Relaxed surfaces of Zr7HfN8 (Fm-3m)

Miller indices refer to the conventional cell with roughly a = 9.2 Å. A slab's termination, or an adsorbate's site, needn't be the most stable one. Unless it was free, the lattice is the bulk crystal's, which may come from another functional.

A (100) slab (3 Hf, 24 N and 21 Zr atoms), relaxed in r2SCAN with the first 16 atoms held:
48
Lattice="6.4749 0 0 0 6.4749 0 0 0 26.4771" pbc="T T F"
N 0 0 12.141
N 3.237 0 12.109
Zr 1.619 1.619 12.109
Zr 4.856 1.619 12.109
N 0 3.237 12.109
N 3.237 3.237 12.078
Zr 1.619 4.856 12.109
Zr 4.856 4.856 12.109
Hf 0 0 14.399
Zr 3.237 0 14.399
N 1.597 1.597 14.399
N 4.878 1.597 14.399
Zr 0 3.237 14.399
Zr 3.237 3.237 14.399
N 1.597 4.878 14.399
N 4.878 4.878 14.399
N 0 0 7.461
N 3.237 0 7.473
N 0 3.237 7.473
N 3.237 3.237 7.543
Zr 1.609 1.609 7.655
Zr 4.866 1.609 7.655
Zr 1.609 4.866 7.655
Zr 4.866 4.866 7.655
Zr 0 0 9.841
Zr 3.237 0 9.844
N 1.643 1.643 9.807
N 4.832 1.643 9.807
Zr 0 3.237 9.844
N 1.643 4.832 9.807
N 4.832 4.832 9.807
Hf 3.237 3.237 9.853
N 0 0 16.651
N 3.237 0 16.701
Zr 1.611 1.611 16.665
Zr 4.864 1.611 16.665
N 0 3.237 16.701
N 3.237 3.237 16.746
Zr 1.611 4.864 16.665
Zr 4.864 4.864 16.665
Zr 0 0 18.836
Zr 3.237 0 18.855
Zr 0 3.237 18.855
Hf 3.237 3.237 18.853
N 1.644 1.644 19.03
N 4.831 1.644 19.03
N 1.644 4.831 19.03
N 4.831 4.831 19.03
